Relaxed structures from a DFT study of interstitial B at the coincidence interface of NiAl(110) with Ru(0001)

They can include metastable forms and reference structures, such as a clean host or a free molecule. Learned potentials proposed many of the starting structures, and made any amorphous part.

A periodic cell (Al56BNi56Ru60), relaxed in r2SCAN with the first 31 atoms held:
173
Lattice="0 8.0993 0 -11.4542 -4.0497 0 -1.27 0 22.9982" pbc="T T T"
Ru -9.828 -2.694 18.972
Ru -12.131 -1.323 18.952
Ru -7.493 -1.332 18.971
Ru -9.79 0.001 18.965
Ru -5.289 0.001 19.039
Ru -12.131 1.324 18.952
Ru -7.493 1.334 18.971
Ru -2.93 1.272 18.964
Ru -9.828 2.695 18.972
Ru -5.188 2.766 18.962
Ru -12.036 4.05 19.011
Ru -7.566 4.05 18.987
Ru -5.188 5.334 18.962
Ru -2.93 6.829 18.964
Ru -2.924 4.05 19.089
Al -11.429 -2.161 21.174
Al -8.602 -2.043 21.175
Ni -7.287 0.001 21.225
Ni -4.118 0.001 21.246
Ni -1.669 0.001 21.24
Al -5.777 1.871 21.181
Al -8.602 2.044 21.175
Al -11.429 2.162 21.174
Al -2.874 2.252 21.186
Ni -9.928 4.05 21.223
Ni -4.55 4.05 21.21
Ni -1.196 4.05 21.193
Al -2.874 5.849 21.186
Al -5.777 6.229 21.181
Ni -10.062 0.001 21.402
Ni -7.091 4.05 21.38
Ni -8.769 -2.045 0.231
Ni -5.892 -2.004 0.233
Al -4.447 0.001 0.213
Ni -8.768 2.049 0.231
Ni -5.891 2.008 0.234
Ni -3.031 2.036 0.202
Ni -0.174 2.037 0.201
Al -10.22 4.05 0.196
Al -1.602 4.05 0.214
Ni -3.029 6.067 0.204
Ni -0.176 6.066 0.2
Al -10.206 0.003 0.297
Al -7.328 0.001 0.276
Al -1.609 0.003 0.299
Al -7.319 4.052 0.256
Al -4.452 4.052 0.308
Ni -8.768 4.053 2.241
Al -10.196 -2.026 2.259
Al -7.328 -2.022 2.266
Ni -8.76 0.003 2.284
Ni -5.885 0.003 2.259
Ni -3.044 0.003 2.274
Ni -0.162 0.003 2.263
Al -10.196 2.032 2.259
Al -7.328 2.027 2.267
Al -4.461 2.024 2.262
Al -1.602 2.028 2.254
Ni -5.899 4.052 2.279
Ni -3.02 4.052 2.272
Ni -0.18 4.053 2.272
Al -4.461 6.08 2.262
Al -1.602 6.076 2.254
Ni -11.622 -2.027 4.282
Ni -8.754 -2.016 4.291
Al -10.195 0.001 4.289
Al -7.313 0.002 4.299
Al -4.472 0.002 4.297
Al -1.606 0.002 4.277
Ni -11.622 2.031 4.282
Ni -8.754 2.019 4.29
Ni -5.896 2.032 4.293
Ni -3.036 2.027 4.285
Al -10.181 4.051 4.28
Al -7.337 4.051 4.286
Al -4.463 4.051 4.287
Al -1.597 4.051 4.279
Ni -5.896 6.07 4.291
Ni -3.036 6.077 4.285
Al -10.197 -2.025 6.305
Al -7.321 -2.023 6.326
Ni -11.638 0.001 6.3
Ni -8.755 0.001 6.306
Ni -3.037 0 6.308
Al -10.196 2.027 6.305
Al -7.321 2.025 6.326
Al -4.457 2.019 6.318
Al -1.603 2.026 6.306
Ni -3.011 4.05 6.284
Ni -11.629 4.05 6.276
Ni -8.754 4.051 6.321
Ni -5.901 4.05 6.3
Al -4.457 6.081 6.317
Al -1.603 6.074 6.306
Ni -5.883 -0.001 6.355
Al -4.408 4.05 8.242
Ni -11.648 -2.007 8.347
Ni -8.775 -2.04 8.338
Al -10.209 0.001 8.277
Al -7.345 0.001 8.342
Al -1.582 0 8.278
Ni -11.645 2.01 8.347
Ni -8.773 2.045 8.339
Al -10.246 4.052 8.296
Al -4.423 0.003 8.393
Ni -5.87 2.007 8.365
Ni -3.011 2.03 8.372
Al -7.322 4.053 8.358
Al -1.594 4.053 8.358
Ni -5.866 6.095 8.364
Ni -3.014 6.072 8.371
Ni -8.876 0.002 10.248
Ni -5.696 4.058 10.166
Ni -2.755 0.005 10.341
Ni -11.736 4.053 10.34
Ni -8.935 4.052 10.298
Al -10.206 -2.114 10.371
Al -7.324 -1.968 10.368
Ni -11.424 0.003 10.378
Ni -5.973 0.004 10.371
Al -4.458 1.888 10.425
Al -7.324 1.975 10.371
Al -10.207 2.12 10.371
Al -1.601 2.221 10.399
Ni -3.174 4.053 10.369
Al -1.603 5.887 10.396
Al -4.455 6.222 10.427
B -7.296 4.055 11.307
Ru -1.413 4.055 12.54
Ru -8.294 -2.682 12.591
Ru -10.572 -1.269 12.647
Ru -5.939 -1.326 12.637
Ru -8.182 0.005 12.605
Ru -3.721 0.006 12.606
Ru -10.572 1.276 12.647
Ru -5.94 1.332 12.639
Ru -1.361 1.282 12.637
Ru -8.292 2.692 12.592
Ru -3.632 2.716 12.633
Ru -10.529 4.054 12.592
Ru -3.632 5.39 12.636
Ru -1.36 6.824 12.634
Ru -5.863 4.053 12.71
Ru -9.804 -2.698 14.744
Ru -7.502 -1.357 14.729
Ru -12.096 -1.347 14.718
Ru -9.764 0.003 14.737
Ru -2.92 1.343 14.721
Ru -12.096 1.352 14.718
Ru -7.503 1.364 14.732
Ru -9.805 2.703 14.743
Ru -7.511 4.053 14.741
Ru -2.92 6.763 14.719
Ru -5.229 0.003 14.759
Ru -5.197 2.693 14.761
Ru -12.063 4.052 14.784
Ru -2.927 4.052 14.78
Ru -5.198 5.413 14.761
Ru -3.705 0.002 16.839
Ru -1.393 4.052 16.817
Ru -5.967 -1.353 16.876
Ru -10.559 -1.337 16.872
Ru -8.253 0 16.874
Ru -10.559 1.339 16.873
Ru -1.386 1.345 16.883
Ru -5.966 1.355 16.876
Ru -8.268 2.701 16.869
Ru -3.664 2.698 16.883
Ru -10.537 4.05 16.86
Ru -5.993 4.05 16.892
Ru -8.267 5.4 16.87
Ru -3.663 5.405 16.882
Ru -1.387 6.757 16.882

A periodic cell (Al56BNi56Ru60), relaxed in r2SCAN with the first 31 atoms held:
173
Lattice="0 8.0993 0 -11.4542 -4.0497 0 -1.27 0 22.9982" pbc="T T T"
Ru -9.828 -2.694 18.972
Ru -12.131 -1.323 18.952
Ru -7.493 -1.332 18.971
Ru -9.79 0.001 18.965
Ru -5.289 0.001 19.039
Ru -12.131 1.324 18.952
Ru -7.493 1.334 18.971
Ru -2.93 1.272 18.964
Ru -9.828 2.695 18.972
Ru -5.188 2.766 18.962
Ru -12.036 4.05 19.011
Ru -7.566 4.05 18.987
Ru -5.188 5.334 18.962
Ru -2.93 6.829 18.964
Ru -2.924 4.05 19.089
Al -11.429 -2.161 21.174
Al -8.602 -2.043 21.175
Ni -7.287 0.001 21.225
Ni -4.118 0.001 21.246
Ni -1.669 0.001 21.24
Al -5.777 1.871 21.181
Al -8.602 2.044 21.175
Al -11.429 2.162 21.174
Al -2.874 2.252 21.186
Ni -9.928 4.05 21.223
Ni -4.55 4.05 21.21
Ni -1.196 4.05 21.193
Al -2.874 5.849 21.186
Al -5.777 6.229 21.181
Ni -10.062 0.001 21.402
Ni -7.091 4.05 21.38
Ni -8.756 -2.045 0.23
Ni -5.875 -2.005 0.232
Al -4.428 0.001 0.208
Ni -8.755 2.048 0.23
Ni -5.875 2.008 0.232
Ni -3.015 2.036 0.2
Ni -0.16 2.037 0.198
Al -10.206 4.05 0.197
Al -1.586 4.05 0.208
Ni -3.013 6.067 0.201
Ni -0.161 6.065 0.198
Al -10.194 0.002 0.293
Al -7.315 0.001 0.269
Al -1.59 0.002 0.295
Al -7.307 4.051 0.258
Al -4.437 4.051 0.307
Ni -5.854 0.001 2.239
Ni -8.746 4.051 2.246
Al -10.173 -2.029 2.256
Al -7.302 -2.025 2.261
Ni -8.739 0.001 2.268
Ni -3.003 0.001 2.265
Ni -0.136 0.002 2.268
Al -10.173 2.031 2.256
Al -7.302 2.027 2.261
Al -4.426 2.023 2.255
Al -1.57 2.027 2.251
Ni -5.87 4.051 2.284
Ni -2.984 4.051 2.267
Ni -0.157 4.051 2.264
Al -4.426 6.078 2.255
Al -1.57 6.075 2.251
Ni -11.585 -2.029 4.287
Ni -8.725 -2.019 4.281
Al -10.163 0 4.276
Al -7.276 0 4.268
Al -4.41 0 4.264
Al -1.556 0 4.286
Ni -11.585 2.028 4.287
Ni -8.726 2.019 4.28
Ni -5.848 2.031 4.275
Ni -2.981 2.027 4.281
Al -7.3 4.05 4.287
Al -1.557 4.05 4.282
Al -10.147 4.05 4.29
Al -4.414 4.05 4.28
Ni -5.848 6.069 4.275
Ni -2.98 6.073 4.282
Al -10.146 -2.031 6.315
Al -7.266 -2.031 6.287
Ni -11.587 0 6.295
Ni -8.715 -0.001 6.258
Ni -5.794 0 6.261
Ni -2.979 -0.001 6.302
Al -10.145 2.03 6.315
Al -7.267 2.03 6.287
Al -4.398 2.024 6.303
Al -1.547 2.024 6.32
Ni -11.569 4.049 6.312
Ni -8.719 4.049 6.341
Ni -5.832 4.048 6.294
Ni -2.966 4.049 6.297
Al -4.399 6.074 6.303
Al -1.548 6.074 6.321
Al -7.176 -0.001 8.177
Ni -8.676 -2.04 8.328
Al -10.142 0 8.256
Al -1.535 -0.001 8.292
Ni -8.676 2.04 8.326
Ni -5.811 2.021 8.336
Al -4.381 4.048 8.287
Al -7.264 4.05 8.309
Al -1.556 4.051 8.347
Ni -5.808 6.078 8.338
Ni -11.57 -2.021 8.376
Al -4.369 0.001 8.363
Ni -11.568 2.021 8.377
Ni -2.977 2.032 8.366
Al -10.145 4.051 8.376
Ni -2.98 6.067 8.366
Ni -8.545 0.002 9.989
Ni -5.794 4.049 10.182
Ni -11.458 0.002 10.316
Ni -5.899 0.001 10.327
Ni -2.786 0.002 10.33
Al -10.069 -2.145 10.382
Al -7.229 -2.018 10.415
Al -4.434 1.915 10.411
Al -7.23 2.02 10.415
Al -10.069 2.15 10.38
Al -1.572 2.203 10.396
Ni -11.742 4.053 10.36
Ni -8.578 4.051 10.384
Ni -3.167 4.051 10.39
Al -1.574 5.901 10.395
Al -4.433 6.187 10.413
B -9.83 0.006 11.392
Ru -5.957 -1.356 12.615
Ru -8.174 0.004 12.574
Ru -3.757 0.006 12.601
Ru -1.403 1.278 12.648
Ru -5.956 1.364 12.616
Ru -8.286 2.749 12.646
Ru -3.649 2.721 12.638
Ru -10.5 4.054 12.554
Ru -5.987 4.058 12.636
Ru -1.446 4.055 12.565
Ru -8.286 5.359 12.645
Ru -3.649 5.384 12.641
Ru -1.403 6.828 12.647
Ru -10.628 -1.369 12.679
Ru -10.628 1.379 12.678
Ru -12.132 -1.347 14.746
Ru -7.519 -1.349 14.733
Ru -9.795 0.003 14.75
Ru -2.945 1.34 14.723
Ru -12.132 1.352 14.746
Ru -7.519 1.357 14.734
Ru -9.812 2.697 14.75
Ru -5.223 2.713 14.723
Ru -7.518 4.055 14.737
Ru -5.223 5.395 14.727
Ru -2.946 6.765 14.722
Ru -9.812 -2.69 14.751
Ru -5.253 0.004 14.751
Ru -12.08 4.052 14.787
Ru -2.946 4.051 14.785
Ru -3.719 0.002 16.836
Ru -1.413 4.052 16.841
Ru -5.976 -1.354 16.859
Ru -10.569 -1.338 16.884
Ru -8.262 0.001 16.879
Ru -10.569 1.339 16.884
Ru -1.4 1.341 16.885
Ru -5.974 1.359 16.858
Ru -8.273 2.699 16.877
Ru -3.682 2.696 16.879
Ru -10.546 4.05 16.851
Ru -6 4.05 16.886
Ru -8.273 5.403 16.879
Ru -3.681 5.407 16.879
Ru -1.4 6.761 16.884

A periodic cell (Al56BNi56Ru60), relaxed in r2SCAN with the first 31 atoms held:
173
Lattice="0 8.0993 0 -11.4542 -4.0497 0 -1.27 0 22.9982" pbc="T T T"
Ru -9.828 -2.694 18.972
Ru -12.131 -1.323 18.952
Ru -7.493 -1.332 18.971
Ru -9.79 0.001 18.965
Ru -5.289 0.001 19.039
Ru -12.131 1.324 18.952
Ru -7.493 1.334 18.971
Ru -2.93 1.272 18.964
Ru -9.828 2.695 18.972
Ru -5.188 2.766 18.962
Ru -12.036 4.05 19.011
Ru -7.566 4.05 18.987
Ru -5.188 5.334 18.962
Ru -2.93 6.829 18.964
Ru -2.924 4.05 19.089
Al -11.429 -2.161 21.174
Al -8.602 -2.043 21.175
Ni -7.287 0.001 21.225
Ni -4.118 0.001 21.246
Ni -1.669 0.001 21.24
Al -5.777 1.871 21.181
Al -8.602 2.044 21.175
Al -11.429 2.162 21.174
Al -2.874 2.252 21.186
Ni -9.928 4.05 21.223
Ni -4.55 4.05 21.21
Ni -1.196 4.05 21.193
Al -2.874 5.849 21.186
Al -5.777 6.229 21.181
Ni -10.062 0.001 21.402
Ni -7.091 4.05 21.38
Ni -8.798 -2.046 0.231
Ni -5.918 -2.006 0.232
Al -4.475 0.001 0.214
Ni -8.796 2.049 0.231
Ni -5.918 2.009 0.233
Ni -3.062 2.037 0.201
Ni -0.206 2.037 0.201
Al -10.252 4.05 0.196
Al -1.637 4.05 0.211
Ni -3.06 6.066 0.203
Ni -0.208 6.066 0.201
Al -10.237 0.002 0.294
Al -7.354 0.001 0.277
Al -1.64 0.003 0.297
Al -7.346 4.052 0.258
Al -4.479 4.052 0.311
Ni -8.826 4.052 2.241
Al -10.259 -2.028 2.254
Al -7.381 -2.023 2.265
Ni -8.818 0.002 2.276
Ni -5.933 0.002 2.258
Ni -3.096 0.002 2.275
Ni -0.229 0.002 2.267
Al -10.259 2.031 2.254
Al -7.381 2.027 2.266
Al -4.512 2.023 2.266
Al -1.662 2.027 2.255
Ni -5.947 4.051 2.283
Ni -3.074 4.051 2.279
Ni -0.249 4.052 2.264
Al -4.512 6.079 2.266
Al -1.662 6.076 2.255
Ni -8.849 -2.019 4.276
Al -10.291 0.001 4.27
Al -7.395 0.001 4.283
Al -4.543 0.001 4.299
Al -1.686 0.001 4.293
Ni -8.849 2.021 4.275
Ni -5.968 2.032 4.293
Ni -3.109 2.025 4.297
Ni -0.262 2.022 4.284
Al -10.277 4.05 4.275
Al -7.42 4.05 4.279
Al -4.532 4.051 4.297
Al -1.685 4.051 4.294
Ni -5.968 6.068 4.292
Ni -3.109 6.077 4.297
Ni -0.262 6.079 4.284
Al -10.31 -2.029 6.305
Al -7.443 -2.024 6.291
Ni -11.741 0 6.302
Ni -8.892 -0.001 6.259
Ni -5.985 0 6.331
Ni -3.135 -0.001 6.327
Al -10.309 2.028 6.304
Al -7.444 2.024 6.291
Al -4.558 2.02 6.328
Al -1.703 2.026 6.331
Ni -11.726 4.049 6.307
Ni -8.892 4.049 6.296
Ni -5.997 4.05 6.292
Ni -3.118 4.049 6.329
Al -4.558 6.079 6.327
Al -1.703 6.072 6.331
Al -7.535 0 8.247
Ni -8.911 -2.053 8.336
Al -10.322 -0.001 8.271
Al -1.705 -0.002 8.305
Ni -6.045 2.004 8.317
Ni -8.913 2.052 8.335
Al -7.481 4.05 8.266
Al -4.586 4.048 8.3
Ni -6.043 6.096 8.318
Ni -11.743 -2.023 8.379
Al -4.581 0.001 8.406
Ni -11.74 2.022 8.38
Ni -3.142 2.037 8.389
Al -10.334 4.051 8.36
Al -1.701 4.051 8.385
Ni -3.146 6.061 8.388
Ni -6.357 0 10.249
Ni -6.086 4.049 10.151
Ni -9.001 0 10.266
Ni -2.972 0.004 10.332
Al -10.303 -2.207 10.393
Al -7.481 -2.001 10.386
Ni -11.469 0.003 10.373
Al -7.482 2.001 10.386
Al -4.657 2.042 10.359
Al -10.303 2.211 10.394
Al -1.728 2.229 10.419
Ni -11.934 4.052 10.387
Ni -8.75 4.051 10.374
Ni -3.33 4.05 10.391
Al -1.731 5.876 10.416
Al -4.658 6.059 10.363
B -4.771 0.003 11.267
Ru -5.905 -1.356 12.546
Ru -5.906 1.363 12.545
Ru -10.474 4.053 12.539
Ru -1.372 4.055 12.524
Ru -10.503 -1.262 12.635
Ru -8.149 0.003 12.596
Ru -10.503 1.267 12.637
Ru -3.578 2.718 12.645
Ru -8.242 2.751 12.641
Ru -5.89 4.055 12.615
Ru -8.243 5.354 12.64
Ru -3.578 5.385 12.646
Ru -1.312 6.8 12.65
Ru -1.311 1.306 12.654
Ru -3.524 0.003 12.794
Ru -9.772 -2.692 14.731
Ru -12.05 -1.339 14.718
Ru -7.465 -1.343 14.735
Ru -9.723 0.003 14.741
Ru -12.05 1.344 14.718
Ru -7.464 1.348 14.737
Ru -9.773 2.696 14.731
Ru -5.175 2.703 14.709
Ru -7.457 4.053 14.716
Ru -5.176 5.403 14.713
Ru -5.203 0.003 14.759
Ru -2.872 1.382 14.788
Ru -12.037 4.051 14.791
Ru -2.9 4.051 14.772
Ru -2.872 6.723 14.787
Ru -10.514 4.051 16.843
Ru -1.374 4.053 16.816
Ru -5.947 -1.358 16.863
Ru -10.537 -1.338 16.874
Ru -8.232 0 16.882
Ru -3.691 0.001 16.852
Ru -10.537 1.339 16.876
Ru -1.359 1.347 16.894
Ru -5.946 1.361 16.863
Ru -8.247 2.703 16.859
Ru -3.657 2.705 16.896
Ru -5.973 4.05 16.881
Ru -8.246 5.397 16.861
Ru -3.657 5.396 16.895
Ru -1.359 6.754 16.893

A periodic cell (Al56BNi56Ru60), relaxed in r2SCAN with the first 31 atoms held:
173
Lattice="0 8.0993 0 -11.4542 -4.0497 0 -1.27 0 22.9982" pbc="T T T"
Ru -9.828 -2.694 18.972
Ru -12.131 -1.323 18.952
Ru -7.493 -1.332 18.971
Ru -9.79 0.001 18.965
Ru -5.289 0.001 19.039
Ru -12.131 1.324 18.952
Ru -7.493 1.334 18.971
Ru -2.93 1.272 18.964
Ru -9.828 2.695 18.972
Ru -5.188 2.766 18.962
Ru -12.036 4.05 19.011
Ru -7.566 4.05 18.987
Ru -5.188 5.334 18.962
Ru -2.93 6.829 18.964
Ru -2.924 4.05 19.089
Al -11.429 -2.161 21.174
Al -8.602 -2.043 21.175
Ni -7.287 0.001 21.225
Ni -4.118 0.001 21.246
Ni -1.669 0.001 21.24
Al -5.777 1.871 21.181
Al -8.602 2.044 21.175
Al -11.429 2.162 21.174
Al -2.874 2.252 21.186
Ni -9.928 4.05 21.223
Ni -4.55 4.05 21.21
Ni -1.196 4.05 21.193
Al -2.874 5.849 21.186
Al -5.777 6.229 21.181
Ni -10.062 0.001 21.402
Ni -7.091 4.05 21.38
Ni -8.774 -2.046 0.23
Ni -5.893 -2.005 0.233
Al -4.451 0.001 0.213
Ni -8.772 2.049 0.231
Ni -5.893 2.008 0.233
Ni -3.036 2.035 0.202
Ni -0.182 2.037 0.201
Al -10.226 4.05 0.196
Al -1.609 4.05 0.214
Ni -3.034 6.067 0.203
Ni -0.183 6.065 0.2
Al -10.212 0.002 0.298
Al -7.331 0 0.275
Al -1.615 0.002 0.298
Al -7.322 4.052 0.256
Al -4.454 4.051 0.308
Ni -8.775 4.051 2.236
Al -10.208 -2.027 2.256
Al -7.333 -2.024 2.264
Ni -8.766 0.002 2.283
Ni -5.888 0.001 2.258
Ni -3.052 0.002 2.275
Ni -0.179 0.002 2.262
Al -10.208 2.03 2.256
Al -7.332 2.026 2.264
Al -4.467 2.023 2.265
Al -1.615 2.028 2.258
Ni -5.9 4.051 2.28
Ni -3.03 4.051 2.279
Ni -0.198 4.051 2.272
Al -4.466 6.079 2.265
Al -1.615 6.074 2.257
Ni -11.641 -2.022 4.282
Ni -8.765 -2.022 4.278
Al -10.202 0 4.28
Al -7.324 0 4.293
Al -4.485 0 4.303
Al -1.615 0 4.284
Ni -11.641 2.022 4.282
Ni -8.765 2.022 4.278
Ni -5.902 2.031 4.295
Ni -3.051 2.021 4.298
Al -7.341 4.05 4.281
Al -4.469 4.05 4.296
Al -1.623 4.05 4.296
Al -10.205 4.05 4.264
Ni -5.902 6.069 4.293
Ni -3.051 6.079 4.299
Al -10.202 -2.026 6.297
Al -7.343 -2.021 6.311
Ni -11.633 -0.001 6.284
Ni -8.764 -0.001 6.301
Ni -3.051 -0.001 6.308
Al -10.202 2.025 6.296
Al -7.344 2.019 6.311
Al -4.482 2.022 6.339
Al -1.613 2.026 6.31
Ni -11.625 4.049 6.287
Ni -8.798 4.049 6.272
Ni -5.896 4.049 6.305
Ni -3.058 4.049 6.337
Al -4.482 6.076 6.338
Al -1.613 6.072 6.31
Ni -5.914 -0.001 6.357
Al -7.409 4.049 8.223
Ni -11.614 -2.035 8.336
Al -10.222 -0.002 8.272
Al -1.595 -0.002 8.277
Ni -11.611 2.033 8.338
Al -10.217 4.049 8.34
Al -1.566 4.05 8.309
Ni -8.792 -2.028 8.355
Al -7.378 -0.001 8.376
Al -4.449 0 8.369
Ni -8.793 2.025 8.354
Ni -5.937 2.003 8.37
Ni -3.031 2.044 8.359
Al -4.493 4.049 8.393
Ni -5.935 6.094 8.37
Ni -3.033 6.053 8.358
Ni -6.179 4.047 10.162
Ni -8.999 -0.001 10.294
Ni -2.853 0 10.303
Ni -2.873 4.05 10.33
Ni -11.779 4.051 10.349
Al -10.185 -2.188 10.39
Al -7.369 -1.9 10.431
Ni -11.502 0.002 10.353
Ni -5.902 0.001 10.373
Al -7.372 1.899 10.432
Al -4.487 1.934 10.38
Al -1.562 2.126 10.367
Al -10.184 2.189 10.39
Ni -8.685 4.051 10.351
Al -1.563 5.975 10.365
Al -4.486 6.166 10.38
B -4.571 4.052 11.221
Ru -10.482 4.053 12.546
Ru -10.561 -1.272 12.629
Ru -5.942 -1.33 12.633
Ru -8.169 0.003 12.603
Ru -3.715 0.006 12.612
Ru -10.561 1.281 12.631
Ru -5.944 1.337 12.635
Ru -8.263 2.748 12.63
Ru -3.603 2.709 12.601
Ru -1.356 4.055 12.591
Ru -8.265 5.359 12.63
Ru -3.605 5.395 12.604
Ru -1.355 6.821 12.648
Ru -1.355 1.285 12.651
Ru -5.975 4.056 12.703
Ru -9.797 -2.687 14.733
Ru -12.088 -1.351 14.722
Ru -7.497 -1.356 14.74
Ru -9.757 0.003 14.723
Ru -2.919 1.334 14.736
Ru -12.087 1.357 14.722
Ru -7.496 1.362 14.743
Ru -9.798 2.693 14.732
Ru -2.92 6.77 14.734
Ru -5.221 0.004 14.756
Ru -5.195 2.703 14.75
Ru -12.055 4.051 14.781
Ru -7.524 4.054 14.775
Ru -2.915 4.052 14.77
Ru -5.195 5.404 14.753
Ru -3.705 0.002 16.847
Ru -10.532 4.051 16.844
Ru -1.391 4.052 16.819
Ru -5.962 -1.355 16.87
Ru -10.556 -1.337 16.872
Ru -8.252 0 16.876
Ru -10.555 1.338 16.875
Ru -1.381 1.343 16.883
Ru -5.961 1.356 16.871
Ru -8.268 2.697 16.871
Ru -3.661 2.697 16.881
Ru -5.992 4.05 16.888
Ru -8.268 5.404 16.873
Ru -3.661 5.404 16.881
Ru -1.382 6.758 16.881

A periodic cell (Al56BNi56Ru60), relaxed in r2SCAN with the first 31 atoms held:
173
Lattice="0 8.0993 0 -11.4542 -4.0497 0 -1.27 0 22.9982" pbc="T T T"
Ru -9.828 -2.694 18.972
Ru -12.131 -1.323 18.952
Ru -7.493 -1.332 18.971
Ru -9.79 0.001 18.965
Ru -5.289 0.001 19.039
Ru -12.131 1.324 18.952
Ru -7.493 1.334 18.971
Ru -2.93 1.272 18.964
Ru -9.828 2.695 18.972
Ru -5.188 2.766 18.962
Ru -12.036 4.05 19.011
Ru -7.566 4.05 18.987
Ru -5.188 5.334 18.962
Ru -2.93 6.829 18.964
Ru -2.924 4.05 19.089
Al -11.429 -2.161 21.174
Al -8.602 -2.043 21.175
Ni -7.287 0.001 21.225
Ni -4.118 0.001 21.246
Ni -1.669 0.001 21.24
Al -5.777 1.871 21.181
Al -8.602 2.044 21.175
Al -11.429 2.162 21.174
Al -2.874 2.252 21.186
Ni -9.928 4.05 21.223
Ni -4.55 4.05 21.21
Ni -1.196 4.05 21.193
Al -2.874 5.849 21.186
Al -5.777 6.229 21.181
Ni -10.062 0.001 21.402
Ni -7.091 4.05 21.38
Ni -8.752 -2.047 0.229
Ni -5.874 -2.006 0.233
Al -4.43 0.001 0.213
Ni -8.75 2.049 0.229
Ni -5.874 2.009 0.234
Ni -3.015 2.036 0.203
Ni -0.158 2.037 0.199
Al -10.203 4.05 0.194
Al -1.583 4.05 0.214
Ni -3.012 6.068 0.204
Ni -0.159 6.066 0.198
Al -10.19 0.003 0.297
Al -7.313 0.001 0.274
Al -1.591 0.003 0.297
Al -7.303 4.052 0.257
Al -4.434 4.052 0.308
Ni -8.738 4.051 2.24
Al -10.163 -2.027 2.257
Al -7.298 -2.024 2.266
Ni -8.73 0.001 2.284
Ni -5.856 0.001 2.256
Ni -3.009 0.001 2.27
Ni -0.125 0.002 2.257
Al -10.163 2.029 2.256
Al -7.298 2.026 2.266
Al -4.428 2.023 2.263
Al -1.566 2.028 2.252
Ni -5.869 4.051 2.281
Ni -2.984 4.051 2.274
Ni -0.145 4.051 2.274
Al -4.428 6.079 2.263
Al -1.566 6.074 2.252
Ni -11.565 -2.023 4.283
Ni -8.716 -2.02 4.291
Al -10.142 0 4.296
Al -7.277 0 4.295
Al -4.427 0 4.288
Al -1.538 0 4.268
Ni -11.565 2.023 4.283
Ni -8.716 2.02 4.289
Ni -5.856 2.032 4.292
Ni -2.977 2.022 4.281
Al -10.138 4.05 4.28
Al -7.297 4.05 4.287
Al -4.408 4.05 4.283
Al -1.546 4.05 4.284
Ni -5.856 6.067 4.291
Ni -2.977 6.078 4.282
Al -10.131 -2.028 6.326
Al -7.275 -2.022 6.323
Ni -11.564 -0.001 6.307
Ni -8.696 -0.002 6.327
Ni -5.85 -0.001 6.335
Ni -2.94 -0.001 6.263
Al -10.131 2.025 6.325
Al -7.276 2.02 6.323
Al -4.39 2.021 6.294
Al -1.523 2.026 6.306
Ni -11.545 4.048 6.296
Ni -8.718 4.049 6.317
Ni -5.837 4.049 6.286
Ni -2.942 4.048 6.296
Al -4.389 6.076 6.294
Al -1.523 6.07 6.306
Al -10.141 -0.003 8.295
Al -4.303 -0.001 8.257
Al -1.516 -0.003 8.274
Ni -5.797 2.001 8.317
Ni -2.926 2.05 8.341
Al -7.261 4.048 8.287
Al -4.36 4.046 8.266
Ni -2.929 6.045 8.339
Ni -5.794 6.094 8.317
Ni -11.557 -2.028 8.377
Ni -8.699 -2.036 8.379
Al -7.257 -0.002 8.407
Ni -11.555 2.023 8.378
Ni -8.7 2.033 8.377
Al -10.143 4.049 8.378
Al -1.51 4.049 8.363
Ni -5.777 4.044 10.137
Ni -8.884 0 10.306
Ni -5.485 -0.003 10.263
Ni -2.829 -0.002 10.287
Al -10.113 -2.213 10.42
Al -7.196 -2.055 10.353
Ni -11.364 0.001 10.384
Al -7.201 2.05 10.353
Al -4.37 2.006 10.381
Al -10.113 2.214 10.42
Al -1.532 2.216 10.397
Ni -8.55 4.049 10.371
Ni -3.113 4.049 10.383
Ni -11.813 4.051 10.373
Al -1.533 5.884 10.395
Al -4.372 6.088 10.383
B -7.111 -0.001 11.204
Ru -5.97 -1.344 12.544
Ru -5.972 1.349 12.544
Ru -10.511 4.052 12.545
Ru -1.413 4.055 12.528
Ru -10.592 -1.27 12.646
Ru -3.726 0.007 12.614
Ru -10.592 1.278 12.646
Ru -1.406 1.283 12.646
Ru -8.299 2.737 12.627
Ru -3.647 2.727 12.646
Ru -5.995 4.058 12.605
Ru -8.3 5.373 12.626
Ru -3.646 5.38 12.649
Ru -1.407 6.826 12.641
Ru -8.311 0.007 12.78
Ru -9.82 -2.687 14.737
Ru -12.12 -1.354 14.723
Ru -5.252 0.004 14.74
Ru -2.95 1.344 14.724
Ru -12.12 1.36 14.724
Ru -9.821 2.692 14.737
Ru -5.233 2.717 14.715
Ru -7.52 4.054 14.708
Ru -5.232 5.39 14.721
Ru -2.95 6.762 14.723
Ru -7.514 -1.363 14.767
Ru -9.845 0.002 14.822
Ru -7.512 1.371 14.769
Ru -12.08 4.051 14.767
Ru -2.939 4.051 14.781
Ru -3.722 0.001 16.838
Ru -10.549 4.05 16.843
Ru -1.407 4.052 16.821
Ru -10.577 -1.351 16.887
Ru -5.969 -1.358 16.862
Ru -8.267 0 16.887
Ru -1.4 1.342 16.882
Ru -10.577 1.352 16.889
Ru -5.967 1.361 16.862
Ru -8.276 2.709 16.87
Ru -3.682 2.699 16.874
Ru -6.002 4.051 16.883
Ru -8.276 5.392 16.872
Ru -3.681 5.403 16.874
Ru -1.401 6.76 16.881
